Relaxed point defects in ScRhO3 (P21/c)

Each is one defect in a periodic cell, named by the atoms that it adds and removes. Nearby atoms may have rearranged, and its site needn't be the most stable one. Unless it was free, the lattice is the bulk crystal's, which may come from another functional.

Sc in place of one O atom (O47Rh16Sc17, charge +2, atomic moments summing to 0.9 μB), loosely relaxed in r2SCAN:
80
Lattice="7.0339 0 -7.5146 7.4658 -7.4504 0.0003 -7.4658 -7.4504 -0.0003" pbc="T T T"
Rh 7.026 -14.879 -7.502
Rh 3.308 -11.146 -7.496
Rh 7.058 -7.476 -7.473
Rh 7.011 -3.773 -7.472
Rh 7.015 -11.117 -7.346
O 6.241 -13.003 -7.232
O 8.864 -11.905 -7.194
O 6.204 -5.622 -7.177
O 8.902 -4.483 -7.19
O 2.915 -9.276 -6.755
O 10.613 -9.252 -6.762
O 1.384 -7.147 -6.722
O 8.892 -7.145 -6.734
Sc 4.853 -8.864 -6.439
Sc 5.094 -1.967 -5.962
Sc 8.787 -9.166 -5.87
Sc 1.094 -9.231 -5.767
O 3.899 -6.832 -5.729
O 11.176 -6.687 -5.685
O 4.198 -4.033 -5.701
O 4.355 -11.443 -5.59
O -1.037 -7.832 -5.579
O 6.793 -3.044 -5.585
O 6.666 -8.308 -5.526
Sc 1.945 -5.53 -5.513
Sc 9.324 -5.499 -5.454
Sc 5.525 -13.311 -5.372
Sc 5.493 -5.538 -5.268
O 1.882 -3.429 -4.891
O 1.636 -10.911 -4.623
O 7.47 -5.632 -4.576
Sc 5.993 -10.382 -4.498
O 0.14 -5.62 -4.549
O 4.336 -9.256 -4.085
O 1.689 -8.184 -4.085
O 9.154 -8.221 -4.055
O 4.34 -1.809 -4.068
Rh 3.527 -14.867 -3.768
Rh 3.451 -11.138 -3.76
Rh 3.551 -7.418 -3.775
Rh 3.551 -3.683 -3.808
Rh 7.248 -3.739 -3.753
Rh 7.293 -7.492 -3.721
Rh -0.168 -7.438 -3.719
Rh 0.444 -3.792 -3.603
O 2.704 -13.024 -3.498
O 2.757 -5.567 -3.529
O -2.055 -6.686 -3.385
O 5.417 -6.707 -3.445
O 5.229 -11.39 -2.904
O 7.046 -9.366 -2.922
O -0.425 -9.322 -2.931
O 5.354 -3.99 -2.937
Sc -2.297 -9.407 -2.129
Sc 1.531 -9.159 -2.143
Sc 1.567 -1.657 -2.048
O 0.145 -11.841 -1.908
O 2.789 -10.78 -1.853
Sc 5.073 -9.345 -1.938
O -4.12 -8.145 -1.895
O 3.318 -8.113 -1.875
O 0.687 -7.109 -1.856
O 8.113 -7.043 -1.881
O 2.836 -3.358 -1.851
O 0.095 -4.55 -1.794
Sc -1.696 -5.62 -1.67
Sc 5.872 -5.638 -1.703
Sc 1.89 -12.814 -1.625
Sc 2.004 -5.466 -1.578
O 5.625 -7.708 -0.782
O -3.574 -5.548 -0.838
O 3.992 -5.532 -0.833
O -1.876 -7.761 -0.74
O -1.873 -10.369 -0.325
O -1.862 -3.018 -0.344
O 0.811 -9.322 -0.226
O 0.73 -1.89 -0.223
Rh -3.848 -7.384 -0.068
Rh 3.701 -11.15 -0.016
Rh 3.743 -7.385 -0.03

Rh in place of one O atom (O47Rh17Sc16, charge +1), loosely relaxed in r2SCAN:
80
Lattice="7.0339 0 -7.5146 7.4658 -7.4504 0.0003 -7.4658 -7.4504 -0.0003" pbc="T T T"
Rh 3.35 -7.466 -7.489
Rh 10.747 -7.49 -7.512
Rh 7.002 -7.421 -7.48
Rh 3.28 -3.749 -7.457
Rh 7.038 -3.709 -7.468
O 6.256 -13.047 -7.313
O 6.229 -5.559 -7.229
O 8.927 -4.453 -7.167
O 8.91 -11.991 -7.137
O 1.419 -7.17 -6.771
O 3.115 -9.341 -6.713
O 8.857 -7.194 -6.7
O 10.543 -9.328 -6.643
Sc 5.094 -9.471 -5.949
Sc 5.066 -2.028 -5.905
O 4.286 -11.536 -5.78
Sc 1.248 -9.258 -5.842
Sc 8.679 -9.263 -5.799
O 11.15 -6.727 -5.679
O 6.859 -10.491 -5.64
O -1.146 -7.797 -5.624
O 6.36 -7.822 -5.617
O 3.721 -6.738 -5.642
O 4.297 -4.074 -5.572
O 6.866 -2.997 -5.555
Sc 5.457 -13.163 -5.403
Sc 1.879 -5.569 -5.407
Sc 9.322 -5.548 -5.45
Sc 5.489 -5.717 -5.318
O 1.712 -10.942 -4.659
O -0.029 -5.574 -4.63
O 7.466 -5.59 -4.557
O 1.717 -3.481 -4.551
O 1.612 -8.129 -4.161
O 4.321 -9.332 -4.06
O 9.114 -8.209 -4.089
O 4.319 -1.86 -3.999
Rh 3.521 -11.215 -3.828
Rh 7.248 -11.174 -3.787
Rh 3.522 -7.496 -3.76
Rh 7.232 -7.477 -3.781
Rh 10.972 -7.452 -3.774
Rh -0.294 -7.404 -3.82
Rh -0.136 -11.166 -3.738
Rh 3.569 -3.747 -3.731
O 2.702 -13.083 -3.469
O 2.746 -5.63 -3.467
O 5.367 -6.759 -3.406
O -2.128 -6.664 -3.437
O 5.368 -11.444 -2.97
O -0.475 -9.274 -2.952
O 7.031 -9.328 -2.978
O 5.444 -4.015 -2.908
Sc 1.521 -1.8 -2.194
Sc -2.332 -9.373 -2.059
Sc 5.195 -9.423 -2.072
Sc 1.326 -8.656 -2.096
O 0.563 -11.813 -1.905
Rh 2.344 -10.822 -1.888
O 3.336 -8.294 -1.854
O 8.018 -7.174 -1.928
O 0.47 -6.823 -1.91
O 0.215 -4.299 -1.893
O -4.239 -8.089 -1.834
O 2.876 -3.348 -1.847
Sc 5.787 -5.704 -1.689
Sc -1.578 -5.616 -1.708
Sc 1.965 -5.315 -1.599
Sc 2.064 -13.368 -1.469
O 3.947 -5.623 -0.852
O 5.597 -7.756 -0.79
O -1.845 -7.723 -0.803
O -3.451 -5.598 -0.793
O -1.805 -10.443 -0.385
O -1.869 -2.998 -0.324
O 0.794 -1.884 -0.26
O 0.775 -9.318 -0.228
Rh -3.68 -11.187 -0.03
Rh 0.048 -11.207 -0.012
Rh -0.032 -0.04 -0.002

Rh in place of one O atom (O47Rh17Sc16, charge +3), loosely relaxed in r2SCAN:
80
Lattice="7.0339 0 -7.5146 7.4658 -7.4504 0.0003 -7.4658 -7.4504 -0.0003" pbc="T T T"
Rh 3.341 -7.463 -7.481
Rh 10.724 -7.549 -7.499
Rh 6.998 -7.419 -7.472
Rh 7.034 -3.707 -7.453
Rh 3.321 -3.765 -7.443
O 6.264 -13.051 -7.337
O 8.938 -12.005 -7.151
O 6.228 -5.565 -7.203
O 8.919 -4.437 -7.151
O 1.41 -7.192 -6.777
O 3.126 -9.346 -6.729
O 8.852 -7.205 -6.709
O 10.541 -9.362 -6.61
Sc 5.105 -9.475 -5.978
Sc 1.254 -9.272 -5.854
Sc 5.074 -2.031 -5.892
O 4.218 -11.548 -5.752
Sc 8.658 -9.265 -5.796
O 6.845 -10.514 -5.662
O 11.134 -6.747 -5.699
O -1.152 -7.797 -5.636
O 6.384 -7.836 -5.611
O 3.716 -6.756 -5.613
O 4.262 -4.083 -5.592
Sc 9.321 -5.55 -5.451
O 6.863 -3.015 -5.543
Sc 5.441 -13.168 -5.435
Sc 1.859 -5.602 -5.409
Sc 5.488 -5.723 -5.286
O 1.744 -10.924 -4.618
O -0.06 -5.558 -4.643
O 7.47 -5.586 -4.545
O 1.701 -3.481 -4.526
O 1.596 -8.116 -4.184
O 4.342 -9.345 -4.066
O 9.127 -8.196 -4.095
O 4.306 -1.872 -3.988
Rh 3.544 -11.19 -3.784
Rh 7.243 -11.166 -3.799
Rh 3.515 -7.545 -3.758
Rh 7.249 -7.472 -3.778
Rh -0.323 -7.384 -3.842
Rh 10.977 -7.448 -3.78
Rh -0.096 -11.171 -3.735
Rh 3.562 -3.765 -3.742
O 2.718 -13.062 -3.467
O 2.74 -5.659 -3.463
O 5.364 -6.809 -3.387
O -2.139 -6.654 -3.439
O 5.365 -11.465 -3.014
O -0.469 -9.268 -2.966
O 7.077 -9.324 -2.998
O 5.458 -4.051 -2.955
Sc 1.551 -1.773 -2.182
Sc -2.317 -9.385 -2.06
Sc 5.273 -9.414 -2.081
Sc 1.254 -8.51 -2.126
O 0.709 -11.744 -1.924
O 8.004 -7.132 -1.923
O 0.394 -6.741 -1.907
O 0.195 -4.249 -1.891
O 2.906 -3.332 -1.854
Rh 2.377 -10.587 -1.849
O 3.325 -8.502 -1.828
O -4.231 -8.056 -1.832
Sc 5.714 -5.714 -1.677
Sc -1.575 -5.611 -1.694
Sc 1.943 -5.251 -1.615
Sc 2.067 -13.336 -1.504
O 5.584 -7.78 -0.759
O -1.852 -7.741 -0.765
O 3.89 -5.665 -0.833
O -3.446 -5.589 -0.775
O -1.796 -10.486 -0.402
O 0.796 -9.327 -0.265
O -1.859 -3.01 -0.33
O 0.781 -1.887 -0.26
Rh 0.082 -11.228 -0.03
Rh 3.783 -3.753 -0.026
Rh -0.034 -0.042 -0.008

Rh in place of one O atom (O47Rh17Sc16, charge +5), loosely relaxed in r2SCAN:
80
Lattice="7.0339 0 -7.5146 7.4658 -7.4504 0.0003 -7.4658 -7.4504 -0.0003" pbc="T T T"
Rh 7.034 -14.851 -7.497
O 8.83 -11.734 -7.435
Rh 6.983 -3.715 -7.447
O 6.237 -5.608 -7.168
O 6.415 -12.921 -7.095
O 8.904 -4.37 -7.135
O 1.452 -7.125 -6.821
O 8.865 -7.106 -6.77
O 3.01 -9.308 -6.745
O 10.554 -9.299 -6.726
Sc 5.062 -1.809 -5.959
Rh 7.782 -11.991 -5.85
Sc 4.915 -9.283 -5.934
Sc 1.159 -9.276 -5.821
Sc 8.731 -9.075 -5.848
O 4.286 -11.422 -5.671
O 4.131 -7.119 -5.694
O 11.113 -6.729 -5.676
O 3.836 -4.408 -5.691
O 6.705 -8.263 -5.614
O -1.1 -7.698 -5.592
O 6.714 -3.025 -5.556
Sc 9.308 -5.473 -5.46
Sc 2.378 -6.015 -5.397
Sc 5.523 -5.576 -5.285
Sc 5.305 -13.193 -5.234
O 7.473 -5.603 -4.585
O 1.667 -10.838 -4.513
O 1.464 -3.432 -4.544
O -0.062 -5.521 -4.256
O 1.69 -8.045 -4.216
O 9.142 -8.224 -4.061
O 4.241 -1.884 -4.094
O 4.387 -9.322 -3.962
Rh 3.548 -11.153 -3.753
Rh 7.285 -7.494 -3.752
Rh 10.964 -7.46 -3.765
Rh 3.422 -3.757 -3.791
Rh 7.22 -3.723 -3.762
Rh 3.628 -7.497 -3.698
Rh -0.231 -7.438 -3.735
O 2.752 -13.034 -3.542
Rh -0.282 -3.666 -3.528
O 5.441 -6.753 -3.426
O -2.11 -6.748 -3.36
O 2.75 -5.647 -3.422
O -0.431 -9.317 -2.972
O 5.292 -4.042 -3.018
O 5.316 -11.452 -2.831
O 7 -9.262 -2.827
Sc 1.602 -9.133 -2.296
Sc -2.364 -9.36 -2.169
Sc 1.526 -1.725 -2.089
O 0.141 -11.991 -2.023
Sc 5.125 -9.403 -1.955
O 2.859 -10.774 -1.896
O -4.169 -8.148 -1.875
O 0.653 -7.077 -1.908
O 8.109 -7.085 -1.897
O 2.828 -3.37 -1.862
O 3.328 -8.134 -1.832
O 0.148 -4.429 -1.753
Sc 1.998 -12.983 -1.689
Sc 5.799 -5.733 -1.72
Sc -1.664 -5.691 -1.617
Sc 1.967 -5.45 -1.518
O -1.823 -7.76 -0.831
O -3.548 -5.591 -0.828
O 3.978 -5.557 -0.802
O 5.618 -7.706 -0.731
O -1.904 -10.347 -0.38
O 0.79 -9.248 -0.366
Rh -0.07 -10.986 -0.323
O -1.895 -3.027 -0.231
O 0.696 -1.851 -0.215
Rh -3.692 -7.484 -0.062
Rh 3.685 -11.172 -0.021
Rh -3.715 -11.144 -0.014
Rh -0.003 -7.482 -0.015
Rh 3.72 -7.412 -0.009

Rh in place of one O atom (O47Rh17Sc16, charge -1), loosely relaxed in r2SCAN:
80
Lattice="7.0339 0 -7.5146 7.4658 -7.4504 0.0003 -7.4658 -7.4504 -0.0003" pbc="T T T"
Rh 3.333 -7.458 -7.491
Rh 7.002 -7.43 -7.467
Rh 10.762 -7.439 -7.489
Rh 7.057 -3.71 -7.466
Rh 6.99 -0.039 -7.503
Rh 3.364 -3.736 -7.416
O 6.226 -13.058 -7.252
O 8.906 -11.937 -7.151
O 6.232 -5.552 -7.224
O 8.932 -4.473 -7.152
O 1.406 -7.142 -6.77
O 3.105 -9.333 -6.697
O 8.858 -7.183 -6.675
O 10.58 -9.302 -6.625
Sc 5.077 -9.495 -5.917
Sc 5.084 -2.028 -5.875
O 4.295 -11.539 -5.826
Sc 1.256 -9.257 -5.82
Sc 8.698 -9.267 -5.821
O 3.7 -6.702 -5.652
O 6.871 -10.46 -5.614
O -1.16 -7.779 -5.603
O 6.329 -7.818 -5.604
O 11.145 -6.708 -5.633
O 6.904 -2.963 -5.564
O 4.36 -4.057 -5.492
Sc 1.877 -5.518 -5.428
Sc 9.339 -5.519 -5.405
Sc 5.443 -13.14 -5.347
Sc 5.495 -5.727 -5.317
O 1.698 -10.939 -4.619
O -0.021 -5.571 -4.606
O 7.464 -5.606 -4.554
O 1.706 -3.467 -4.549
O 1.611 -8.11 -4.163
O 9.091 -8.226 -4.086
O 4.304 -9.304 -4.048
O 4.311 -1.852 -3.986
Rh 3.538 -11.215 -3.828
Rh 7.241 -11.168 -3.757
Rh 7.21 -7.495 -3.759
Rh -0.286 -7.409 -3.795
Rh 3.512 -7.447 -3.756
Rh -0.186 -11.184 -3.727
Rh 10.95 -7.456 -3.74
Rh 3.547 -3.732 -3.7
O 2.717 -5.602 -3.464
O 2.687 -13.083 -3.423
O -2.136 -6.683 -3.401
O 5.359 -6.727 -3.404
O 5.365 -11.456 -2.958
O -0.488 -9.283 -2.945
O 6.966 -9.338 -2.926
O 5.385 -3.993 -2.887
Sc 1.49 -1.804 -2.192
Sc -2.336 -9.367 -2.051
Sc 1.395 -8.805 -2.129
Sc 5.041 -9.462 -2.034
O 0.218 -12.014 -1.886
O 8.047 -7.234 -1.912
O 0.515 -6.904 -1.898
O 0.191 -4.361 -1.88
Rh 2.363 -10.878 -1.813
O -4.22 -8.151 -1.821
O 3.315 -8.147 -1.834
O 2.79 -3.376 -1.836
Sc 5.832 -5.689 -1.688
Sc -1.605 -5.627 -1.687
Sc 1.956 -5.384 -1.568
Sc 1.988 -13.28 -1.436
O 3.953 -5.593 -0.85
O 5.59 -7.752 -0.79
O -1.847 -7.713 -0.794
O -3.47 -5.596 -0.786
O -1.831 -10.422 -0.379
O -1.823 -2.983 -0.298
O 0.754 -9.315 -0.223
O 0.808 -1.879 -0.242
Rh -0.002 -11.208 -0.001
Rh 3.768 -3.729 -0.041

Rh in place of one O atom (O47Rh17Sc16, charge +2, atomic moments summing to 1 μB), loosely relaxed in r2SCAN:
80
Lattice="7.0339 0 -7.5146 7.4658 -7.4504 0.0003 -7.4658 -7.4504 -0.0003" pbc="T T T"
Rh 3.345 -7.467 -7.483
Rh 10.725 -7.55 -7.5
Rh 6.999 -7.414 -7.474
Rh 7.034 -3.707 -7.453
Rh 3.312 -3.761 -7.444
O 6.262 -13.049 -7.34
O 8.934 -12.008 -7.154
O 6.22 -5.562 -7.206
O 8.919 -4.444 -7.156
O 1.414 -7.191 -6.763
O 3.12 -9.35 -6.723
O 8.851 -7.204 -6.691
O 10.535 -9.361 -6.605
Sc 5.103 -9.473 -5.978
Sc 5.07 -2.028 -5.895
O 4.232 -11.547 -5.753
Sc 1.249 -9.268 -5.85
Sc 8.654 -9.263 -5.791
O 6.843 -10.516 -5.661
O 11.141 -6.742 -5.698
O -1.156 -7.796 -5.633
O 6.383 -7.837 -5.614
O 3.724 -6.758 -5.614
O 4.271 -4.087 -5.591
Sc 9.327 -5.55 -5.451
O 6.86 -3.008 -5.542
Sc 5.449 -13.165 -5.436
Sc 1.869 -5.595 -5.412
Sc 5.494 -5.721 -5.286
O 1.74 -10.93 -4.639
O -0.05 -5.562 -4.647
O 7.476 -5.585 -4.547
O 1.706 -3.488 -4.547
O 1.594 -8.124 -4.173
O 4.343 -9.346 -4.068
O 9.127 -8.202 -4.088
O 4.311 -1.869 -3.991
Rh 3.538 -11.195 -3.788
Rh 7.246 -11.167 -3.8
Rh 3.516 -7.545 -3.758
Rh 7.25 -7.472 -3.779
Rh -0.321 -7.381 -3.841
Rh 10.978 -7.448 -3.778
Rh -0.101 -11.167 -3.734
Rh 3.564 -3.764 -3.743
O 2.713 -13.067 -3.462
O 2.738 -5.661 -3.463
O 5.365 -6.805 -3.395
O -2.137 -6.644 -3.447
O 5.363 -11.451 -2.987
O -0.477 -9.263 -2.959
O 7.067 -9.322 -2.995
O 5.457 -4.048 -2.937
Sc 1.543 -1.778 -2.184
Sc -2.328 -9.388 -2.055
Sc 5.263 -9.417 -2.079
Sc 1.244 -8.512 -2.116
O 0.705 -11.765 -1.928
Rh 2.373 -10.592 -1.858
O 8.014 -7.147 -1.923
O 0.399 -6.735 -1.908
O 0.201 -4.248 -1.891
O 2.904 -3.332 -1.854
O 3.316 -8.501 -1.832
O -4.232 -8.065 -1.832
Sc 5.721 -5.721 -1.68
Sc -1.577 -5.607 -1.697
Sc 1.947 -5.252 -1.618
Sc 2.067 -13.34 -1.495
O 5.585 -7.772 -0.779
O -1.849 -7.737 -0.787
O 3.895 -5.664 -0.84
O -3.447 -5.592 -0.778
O -1.797 -10.479 -0.395
O 0.8 -9.324 -0.258
O -1.861 -3.003 -0.323
O 0.787 -1.889 -0.261
Rh 0.08 -11.224 -0.033
Rh 3.782 -3.753 -0.026
Rh -0.031 -0.041 -0.005

Rh in place of one O atom (O47Rh17Sc16, charge +4, atomic moments summing to 1 μB), loosely relaxed in r2SCAN:
80
Lattice="7.0339 0 -7.5146 7.4658 -7.4504 0.0003 -7.4658 -7.4504 -0.0003" pbc="T T T"
Rh 7.036 -14.848 -7.497
O 8.828 -11.737 -7.44
Rh 6.982 -3.71 -7.438
O 6.226 -5.601 -7.166
O 6.42 -12.91 -7.098
O 8.897 -4.392 -7.142
O 1.453 -7.125 -6.814
O 8.872 -7.112 -6.759
O 3.009 -9.308 -6.74
O 10.548 -9.298 -6.722
Sc 5.057 -1.796 -5.958
Sc 4.923 -9.292 -5.945
Rh 7.79 -11.977 -5.837
Sc 1.155 -9.271 -5.815
Sc 8.718 -9.088 -5.846
O 4.283 -11.426 -5.674
O 4.128 -7.117 -5.694
O 11.128 -6.725 -5.674
O 3.841 -4.405 -5.694
O 6.702 -8.259 -5.609
O -1.105 -7.684 -5.591
O 6.714 -2.981 -5.562
Sc 9.318 -5.473 -5.466
Sc 2.374 -6.004 -5.398
Sc 5.523 -5.578 -5.283
Sc 5.326 -13.179 -5.226
O 7.476 -5.614 -4.608
O 1.667 -10.846 -4.532
O 1.475 -3.421 -4.541
O 1.686 -8.053 -4.207
O -0.064 -5.525 -4.24
O 9.139 -8.227 -4.06
O 4.243 -1.886 -4.09
O 4.386 -9.325 -3.969
Rh 3.545 -11.157 -3.758
Rh 10.961 -7.463 -3.763
Rh 3.425 -3.76 -3.791
Rh 7.218 -3.74 -3.788
Rh 3.625 -7.5 -3.7
Rh 7.285 -7.495 -3.748
Rh -0.243 -7.446 -3.726
O 2.746 -13.039 -3.539
Rh -0.281 -3.661 -3.522
O 5.44 -6.75 -3.426
O -2.117 -6.75 -3.359
O 2.747 -5.65 -3.423
O -0.427 -9.336 -2.971
O 5.296 -4.047 -3.025
O 5.311 -11.453 -2.822
O 6.991 -9.254 -2.818
Sc 1.589 -9.14 -2.286
Sc -2.35 -9.366 -2.162
O 0.142 -12.008 -2.05
Sc 1.521 -1.734 -2.095
Sc 5.119 -9.409 -1.954
O 2.858 -10.772 -1.9
O -4.168 -8.159 -1.874
O 0.646 -7.077 -1.904
O 8.122 -7.097 -1.895
O 2.824 -3.377 -1.863
O 3.322 -8.135 -1.832
Sc 1.991 -12.98 -1.685
Sc 5.803 -5.725 -1.718
O 0.15 -4.424 -1.746
Sc -1.655 -5.693 -1.62
Sc 1.959 -5.451 -1.518
O -1.823 -7.754 -0.837
O -3.545 -5.591 -0.833
O 3.977 -5.557 -0.807
O 5.62 -7.698 -0.74
O -1.908 -10.335 -0.372
O 0.808 -9.245 -0.355
Rh -0.059 -10.994 -0.343
O -1.895 -3.008 -0.223
O 0.706 -1.85 -0.216
Rh -3.693 -7.486 -0.063
Rh 3.684 -11.166 -0.028
Rh -3.722 -11.145 -0.012
Rh 0.001 -7.474 -0.009
Rh 3.723 -7.412 -0.008
